Relaxed crystal structures

Gd2CoGe2 (C2/m), relaxed in r2SCAN:
{"group": "C2/m", "cell": {"a": 10.622, "b": 4.243, "c": 10.345, "beta": 119.15}, "sites": [["Gd", "4i", 0.0039, 0, 0.3293], ["Gd", "4i", 0.1865, 0, 0.0994], ["Co", "4i", 0.7252, 0, 0.3731], ["Ge", "4i", 0.3471, 0, 0.4315], ["Ge", "4i", 0.4954, 0, 0.1283]]}

Gd2RhAs2 (P63/mmc), relaxed in r2SCAN:
{"group": "P6_3/mmc", "cell": {"a": 4.186, "c": 14.8}, "sites": [["Gd", "4f", "1/3", "2/3", 0.1154], ["Rh", "2b", 0, 0, 0.25], ["As", "2a", 0, 0, 0], ["As", "2d", "1/3", "2/3", 0.75]]}

Gd2PtAs2 (P63/mmc), relaxed in r2SCAN:
{"group": "P6_3/mmc", "cell": {"a": 4.253, "c": 28.996}, "sites": [["Gd", "2a", 0, 0, 0], ["Gd", "4f", "1/3", "2/3", 0.1147], ["Gd", "2c", "1/3", "2/3", 0.25], ["Pt", "4f", "2/3", "1/3", 0.187], ["As", "4f", "2/3", "1/3", 0.0576], ["As", "4e", 0, 0, 0.1783]]}

Gd2AuAs2 (P63/mmc), relaxed in r2SCAN:
{"group": "P6_3/mmc", "cell": {"a": 4.295, "c": 14.572}, "sites": [["Gd", "4f", "1/3", "2/3", 0.1082], ["Au", "2b", 0, 0, 0.25], ["As", "2a", 0, 0, 0], ["As", "2d", "1/3", "2/3", 0.75]]}
